Relaxed structures from a DFT study of SiCl2F2 adsorbed on Si/Ti-terminated C54-TiSi2(131) (axes a < b < c)

They can include metastable forms and reference structures, such as a clean host or a free molecule. Learned potentials proposed many of the starting structures, and made any amorphous part.

A slab (Cl2F2Si49Ti24), relaxed in rev-vdW-DF2 with the first 36 atoms held:
77
Lattice="11.2998 0 0 -0.3276 9.7828 0 0 0 25" pbc="T T F"
Ti 2.534 0.134 6.02
Si -0.004 1.211 6
Si 8.731 2.317 6.04
Ti 6.192 3.394 6.02
Si 3.653 4.472 6
Si 1.088 5.578 6.04
Ti 9.849 6.655 6.02
Si 7.311 7.733 6
Si 4.746 8.839 6.04
Si 6.667 0.95 6.575
Si 4.103 2.057 6.615
Ti 1.564 3.134 6.596
Si 10.325 4.211 6.575
Si 7.76 5.317 6.615
Ti 5.221 6.395 6.596
Si 2.682 7.472 6.575
Si 0.117 8.578 6.615
Ti 8.879 9.656 6.596
Si 4.083 0.167 8.302
Si 1.518 1.274 8.342
Ti 10.279 2.351 8.322
Si 7.74 3.428 8.302
Si 5.175 4.535 8.342
Ti 2.636 5.612 8.322
Si 0.098 6.689 8.302
Si 8.832 7.796 8.342
Ti 6.294 8.873 8.322
Si 8.189 1.013 8.918
Ti 5.651 2.09 8.898
Si 3.112 3.168 8.878
Si 0.547 4.274 8.918
Ti 9.308 5.351 8.898
Si 6.769 6.428 8.878
Si 4.204 7.535 8.918
Ti 1.666 8.612 8.898
Si 10.427 9.69 8.878
Si 0.519 2.387 10.624
Si 4.17 5.65 10.626
Si 7.827 8.915 10.625
Si 5.6 0.264 10.689
Ti 3.046 1.331 10.691
Si 9.265 3.507 10.665
Ti 6.704 4.586 10.666
Si 1.613 6.784 10.685
Ti 10.358 7.853 10.682
Ti 9.736 1.034 11.206
Si 7.227 2.148 11.197
Ti 2.087 4.302 11.212
Si 10.883 5.413 11.187
Ti 5.742 7.567 11.199
Si 3.244 8.668 11.181
Si 4.616 3.264 11.299
Si 8.262 6.525 11.279
Si 0.625 9.779 11.28
Si 8.345 4.526 12.816
Ti 7.135 0.278 12.896
Si 4.692 1.3 12.931
Ti 10.791 3.532 12.879
Si 5.628 5.731 12.945
Ti 3.141 6.807 12.896
Si 0.68 7.799 12.925
Si 1.98 2.471 12.98
Si 9.286 8.986 12.978
Ti 2.557 0 13.442
Si -0.028 1.042 13.487
Si 8.774 2.075 13.521
Ti 6.231 3.289 13.504
Si 3.609 4.319 13.498
Si 1.089 5.37 13.518
Ti 9.841 6.503 13.478
Si 7.266 7.565 13.468
Si 4.763 8.633 13.52
F 6.708 3.903 15.71
Cl 9.229 5.473 16.261
Si 7.3 5.007 16.729
F 6.367 6.271 16.656
Cl 7.225 4.178 18.562

A slab (Cl2F2Si49Ti24), relaxed in rev-vdW-DF2 with the first 36 atoms held:
77
Lattice="11.2998 0 0 -0.3276 9.7828 0 0 0 25" pbc="T T F"
Ti 2.534 0.134 6.02
Si -0.004 1.211 6
Si 8.731 2.317 6.04
Ti 6.192 3.394 6.02
Si 3.653 4.472 6
Si 1.088 5.578 6.04
Ti 9.849 6.655 6.02
Si 7.311 7.733 6
Si 4.746 8.839 6.04
Si 6.667 0.95 6.575
Si 4.103 2.057 6.615
Ti 1.564 3.134 6.596
Si 10.325 4.211 6.575
Si 7.76 5.317 6.615
Ti 5.221 6.395 6.596
Si 2.682 7.472 6.575
Si 0.117 8.578 6.615
Ti 8.879 9.656 6.596
Si 4.083 0.167 8.302
Si 1.518 1.274 8.342
Ti 10.279 2.351 8.322
Si 7.74 3.428 8.302
Si 5.175 4.535 8.342
Ti 2.636 5.612 8.322
Si 0.098 6.689 8.302
Si 8.832 7.796 8.342
Ti 6.294 8.873 8.322
Si 8.189 1.013 8.918
Ti 5.651 2.09 8.898
Si 3.112 3.168 8.878
Si 0.547 4.274 8.918
Ti 9.308 5.351 8.898
Si 6.769 6.428 8.878
Si 4.204 7.535 8.918
Ti 1.666 8.612 8.898
Si 10.427 9.69 8.878
Si 0.513 2.391 10.623
Si 4.174 5.651 10.626
Si 7.83 8.912 10.626
Si 5.603 0.261 10.683
Ti 3.044 1.329 10.684
Si 9.259 3.523 10.685
Ti 6.703 4.592 10.687
Si 1.619 6.777 10.677
Ti 10.362 7.849 10.673
Ti 9.73 1.044 11.212
Si 7.23 2.148 11.181
Ti 2.093 4.298 11.198
Si 10.886 5.41 11.196
Ti 5.744 7.565 11.205
Si 3.245 8.67 11.18
Si 0.948 0 11.28
Si 4.61 3.261 11.279
Si 8.272 6.525 11.292
Ti 7.132 0.287 12.894
Si 4.678 1.283 12.915
Ti 10.793 3.537 12.893
Si 8.344 4.554 12.915
Ti 3.147 6.802 12.887
Si 0.697 7.792 12.871
Si 1.971 2.472 12.969
Si 5.634 5.734 12.974
Si 9.293 8.983 12.951
Ti 6.213 3.266 13.443
Ti 2.219 9.779 13.446
Si -0.029 1.044 13.486
Si 8.743 2.117 13.523
Si 3.623 4.309 13.485
Si 1.131 5.337 13.513
Ti 9.873 6.535 13.504
Si 7.254 7.581 13.482
Si 4.755 8.634 13.521
F 10.066 6.836 15.721
Cl 1.159 8.275 16.719
Si 10.5 7.842 16.919
Cl 9.289 9.435 16.887
F 10.281 6.989 18.23

A slab (Cl2F2Si49Ti24), relaxed in rev-vdW-DF2 with the first 36 atoms held:
77
Lattice="11.2998 0 0 -0.3276 9.7828 0 0 0 25" pbc="T T F"
Ti 2.534 0.134 6.02
Si -0.004 1.211 6
Si 8.731 2.317 6.04
Ti 6.192 3.394 6.02
Si 3.653 4.472 6
Si 1.088 5.578 6.04
Ti 9.849 6.655 6.02
Si 7.311 7.733 6
Si 4.746 8.839 6.04
Si 6.667 0.95 6.575
Si 4.103 2.057 6.615
Ti 1.564 3.134 6.596
Si 10.325 4.211 6.575
Si 7.76 5.317 6.615
Ti 5.221 6.395 6.596
Si 2.682 7.472 6.575
Si 0.117 8.578 6.615
Ti 8.879 9.656 6.596
Si 4.083 0.167 8.302
Si 1.518 1.274 8.342
Ti 10.279 2.351 8.322
Si 7.74 3.428 8.302
Si 5.175 4.535 8.342
Ti 2.636 5.612 8.322
Si 0.098 6.689 8.302
Si 8.832 7.796 8.342
Ti 6.294 8.873 8.322
Si 8.189 1.013 8.918
Ti 5.651 2.09 8.898
Si 3.112 3.168 8.878
Si 0.547 4.274 8.918
Ti 9.308 5.351 8.898
Si 6.769 6.428 8.878
Si 4.204 7.535 8.918
Ti 1.666 8.612 8.898
Si 10.427 9.69 8.878
Si 0.515 2.391 10.627
Si 4.173 5.652 10.625
Si 7.828 8.912 10.623
Si 5.602 0.262 10.684
Ti 3.045 1.331 10.687
Si 9.261 3.517 10.679
Ti 6.705 4.589 10.675
Si 1.619 6.782 10.682
Ti 10.359 7.851 10.684
Ti 9.735 1.037 11.199
Si 7.229 2.149 11.194
Ti 2.087 4.303 11.201
Si 10.888 5.408 11.181
Ti 5.745 7.566 11.212
Si 3.245 8.671 11.181
Si 0.952 0 11.279
Si 4.614 3.264 11.29
Si 8.263 6.522 11.283
Ti 7.135 0.277 12.892
Si 4.686 1.293 12.913
Ti 10.789 3.543 12.89
Si 8.341 4.532 12.881
Ti 3.148 6.81 12.893
Si 0.695 7.805 12.912
Si 1.976 2.474 12.972
Si 5.635 5.722 12.952
Si 9.286 8.993 12.968
Ti 2.555 0.005 13.442
Ti 9.865 6.52 13.446
Si -0.035 1.048 13.485
Si 8.771 2.078 13.514
Ti 6.214 3.272 13.499
Si 3.595 4.321 13.478
Si 1.103 5.371 13.519
Si 7.284 7.567 13.489
Si 4.757 8.64 13.523
F 6.38 3.563 15.716
F 8.222 5.144 16.548
Si 6.773 4.616 16.887
Cl 5.428 6.1 16.892
Cl 6.815 3.559 18.599

A slab (Cl2F2Si49Ti24), relaxed in rev-vdW-DF2 with the first 36 atoms held:
77
Lattice="11.2998 0 0 -0.3276 9.7828 0 0 0 25" pbc="T T F"
Ti 2.534 0.134 6.02
Si -0.004 1.211 6
Si 8.731 2.317 6.04
Ti 6.192 3.394 6.02
Si 3.653 4.472 6
Si 1.088 5.578 6.04
Ti 9.849 6.655 6.02
Si 7.311 7.733 6
Si 4.746 8.839 6.04
Si 6.667 0.95 6.575
Si 4.103 2.057 6.615
Ti 1.564 3.134 6.596
Si 10.325 4.211 6.575
Si 7.76 5.317 6.615
Ti 5.221 6.395 6.596
Si 2.682 7.472 6.575
Si 0.117 8.578 6.615
Ti 8.879 9.656 6.596
Si 4.083 0.167 8.302
Si 1.518 1.274 8.342
Ti 10.279 2.351 8.322
Si 7.74 3.428 8.302
Si 5.175 4.535 8.342
Ti 2.636 5.612 8.322
Si 0.098 6.689 8.302
Si 8.832 7.796 8.342
Ti 6.294 8.873 8.322
Si 8.189 1.013 8.918
Ti 5.651 2.09 8.898
Si 3.112 3.168 8.878
Si 0.547 4.274 8.918
Ti 9.308 5.351 8.898
Si 6.769 6.428 8.878
Si 4.204 7.535 8.918
Ti 1.666 8.612 8.898
Si 10.427 9.69 8.878
Si 0.515 2.391 10.627
Si 4.174 5.653 10.625
Si 7.83 8.911 10.623
Si 5.603 0.262 10.683
Ti 3.045 1.331 10.684
Si 9.26 3.519 10.682
Ti 6.705 4.59 10.676
Si 1.619 6.782 10.682
Ti 10.359 7.85 10.684
Ti 9.734 1.038 11.199
Si 7.229 2.15 11.194
Ti 2.088 4.303 11.199
Si 10.888 5.407 11.18
Ti 5.746 7.567 11.213
Si 3.246 8.672 11.18
Si 0.951 0.001 11.28
Si 4.617 3.262 11.287
Si 8.264 6.522 11.284
Ti 7.136 0.277 12.89
Si 4.683 1.291 12.911
Ti 10.788 3.544 12.893
Si 8.338 4.535 12.899
Ti 3.15 6.811 12.892
Si 0.698 7.806 12.91
Si 1.976 2.473 12.971
Si 5.637 5.724 12.957
Si 9.286 8.993 12.967
Ti 2.555 0.006 13.441
Ti 9.869 6.522 13.442
Si -0.036 1.049 13.487
Si 8.766 2.082 13.512
Ti 6.209 3.268 13.503
Si 3.594 4.322 13.462
Si 1.106 5.37 13.52
Si 7.284 7.568 13.496
Si 4.758 8.64 13.525
F 6.168 3.365 15.73
Cl 5.09 5.856 16.894
Si 5.33 3.872 17.029
Cl 3.62 2.824 17.135
F 6.268 3.506 18.246

A slab (Cl2F2Si49Ti24), relaxed in rev-vdW-DF2 with the first 36 atoms held:
77
Lattice="11.2998 0 0 -0.3276 9.7828 0 0 0 25" pbc="T T F"
Ti 2.534 0.134 6.02
Si -0.004 1.211 6
Si 8.731 2.317 6.04
Ti 6.192 3.394 6.02
Si 3.653 4.472 6
Si 1.088 5.578 6.04
Ti 9.849 6.655 6.02
Si 7.311 7.733 6
Si 4.746 8.839 6.04
Si 6.667 0.95 6.575
Si 4.103 2.057 6.615
Ti 1.564 3.134 6.596
Si 10.325 4.211 6.575
Si 7.76 5.317 6.615
Ti 5.221 6.395 6.596
Si 2.682 7.472 6.575
Si 0.117 8.578 6.615
Ti 8.879 9.656 6.596
Si 4.083 0.167 8.302
Si 1.518 1.274 8.342
Ti 10.279 2.351 8.322
Si 7.74 3.428 8.302
Si 5.175 4.535 8.342
Ti 2.636 5.612 8.322
Si 0.098 6.689 8.302
Si 8.832 7.796 8.342
Ti 6.294 8.873 8.322
Si 8.189 1.013 8.918
Ti 5.651 2.09 8.898
Si 3.112 3.168 8.878
Si 0.547 4.274 8.918
Ti 9.308 5.351 8.898
Si 6.769 6.428 8.878
Si 4.204 7.535 8.918
Ti 1.666 8.612 8.898
Si 10.427 9.69 8.878
Si 0.514 2.391 10.626
Si 4.171 5.652 10.624
Si 7.832 8.912 10.625
Si 5.604 0.254 10.676
Ti 3.047 1.327 10.673
Si 9.26 3.522 10.683
Ti 6.701 4.59 10.684
Si 1.617 6.784 10.685
Ti 10.36 7.853 10.687
Ti 9.729 1.043 11.206
Si 7.229 2.148 11.18
Ti 2.088 4.305 11.209
Si 10.888 5.409 11.181
Ti 5.75 7.559 11.2
Si 3.244 8.671 11.195
Si 0.956 0.003 11.292
Si 4.604 3.263 11.28
Si 8.267 6.522 11.28
Ti 7.132 0.279 12.885
Si 4.683 1.271 12.866
Ti 10.788 3.548 12.896
Si 8.335 4.544 12.915
Ti 3.15 6.799 12.893
Si 0.703 7.815 12.915
Si 1.975 2.465 12.953
Si 5.627 5.732 12.971
Si 9.291 8.994 12.973
Ti 6.203 3.256 13.446
Ti 9.871 6.526 13.443
Ti 2.559 0.015 13.498
Si 11.241 1.058 13.482
Si 8.738 2.112 13.521
Si 3.624 4.305 13.49
Si 1.104 5.374 13.523
Si 7.281 7.569 13.486
Si 4.787 8.6 13.514
F 2.766 0.375 15.715
Cl 5.214 1.76 16.673
F 2.389 2.706 16.716
Si 3.243 1.394 16.881
Cl 2.813 0.489 18.626
